Relaxed point defects in MgSnIn10Te12Se6 (P1)

Each is one defect in a periodic cell, named by the atoms that it adds and removes. Nearby atoms may have rearranged, and its site needn't be the most stable one. Unless it was free, the lattice is the bulk crystal's, which may come from another functional.

One interstitial Ag atom (AgIn20Mg2Se12Sn2Te24), relaxed in r2SCAN+rVV10 with the lattice free:
61
Lattice="-6.5018 -11.1868 -0.0158 -10.7374 1.2625 -7.1226 19.3209 -11.145 0.0087" pbc="T T T"
In -0.377 -16.279 -7.065
Sn 3.722 -16.302 -7.098
In 6.273 -12.422 -7.06
In -0.219 -8.938 -7.063
In 3.678 -8.828 -7.108
Sn -2.715 -5.162 -7.073
In -6.808 -5.09 -7.067
In -13.102 -8.94 -6.968
Mg -9.227 -1.336 -6.979
Se -4.704 -11.071 -6.47
Te -0.272 -19.031 -6.376
Te -6.595 -15.255 -6.432
Te 6.275 -15.261 -6.411
Te -13.129 -11.67 -6.37
Te -0.204 -11.676 -6.411
Te -9.249 -11.576 -6.36
Te -6.67 -7.858 -6.386
Te 3.624 -19.049 -6.321
Te -2.866 -15.236 -6.31
Te 3.673 -11.558 -6.339
Te -2.816 -7.981 -6.318
Te -9.29 -4.062 -6.3
Se 1.711 -15.073 -6.14
Se 8.19 -11.13 -6.139
Se -11.157 -7.558 -6.119
Se 1.696 -7.565 -6.123
Se -4.744 -3.919 -6.086
Ag -5.115 -11.219 -3.937
In 5.965 -15.208 -3.566
In -2.454 -14.954 -3.555
In -0.423 -11.582 -3.64
In 12.394 -11.529 -3.569
In -9.012 -11.24 -3.562
In 5.921 -7.798 -3.556
In -7.049 -7.737 -3.612
In -0.477 -4.042 -3.61
In 3.931 -18.687 -3.478
In 10.361 -14.871 -3.519
In 4.004 -11.213 -3.539
In -2.447 -7.498 -3.544
Te 7.977 -20.959 -2.809
Te 1.548 -17.246 -2.826
Te 3.548 -13.915 -2.823
Te 8.022 -13.504 -2.789
Te 1.623 -9.809 -2.83
Te 3.577 -6.451 -2.755
Te -4.851 -6.094 -2.811
Te -2.844 -2.74 -2.76
Te 9.944 -17.581 -2.744
Te -4.837 -13.709 -2.683
Te -2.731 -10.169 -2.689
Te 10.008 -10.197 -2.749
Se 6.034 -17.579 -2.612
Se -0.38 -6.39 -2.618
Se -0.401 -13.872 -2.524
Se 12.484 -13.859 -2.54
Se -6.981 -10.063 -2.493
Se 6.048 -10.109 -2.514
In 4.047 -13.757 -0.02
Mg 7.972 -13.818 -0.006
In 1.521 -10.109 -0.028
